Relaxed structures: Au10In3 with Ni on 2 of 20 Au sites

The cell and atoms relaxed within their starting symmetry. The learned potential PET-MAD chose the sites of any additives.

The crystal (Au18In6Ni2), relaxed in r2SCAN:
{"group": "P2_1/m", "cell": {"a": 10.531, "b": 4.755, "c": 10.546, "beta": 119.17}, "sites": [["Au", "2e", 0.0423, 0.75, 0.858], ["Au", "2e", 0.1301, 0.75, 0.1749], ["Au", "2e", 0.1723, 0.25, 0.0385], ["Au", "2e", 0.1895, 0.75, 0.4951], ["Au", "2e", 0.2728, 0.75, 0.7941], ["Au", "2e", 0.3336, 0.25, 0.6642], ["Au", "2e", 0.4098, 0.25, 0.9755], ["Au", "2e", 0.4253, 0.75, 0.4133], ["Au", "2e", 0.4831, 0.25, 0.2798], ["In", "2e", 0.0951, 0.25, 0.7162], ["In", "2e", 0.2515, 0.25, 0.368], ["In", "2e", 0.3627, 0.75, 0.1056], ["Ni", "2e", 0.0253, 0.25, 0.4316]]}
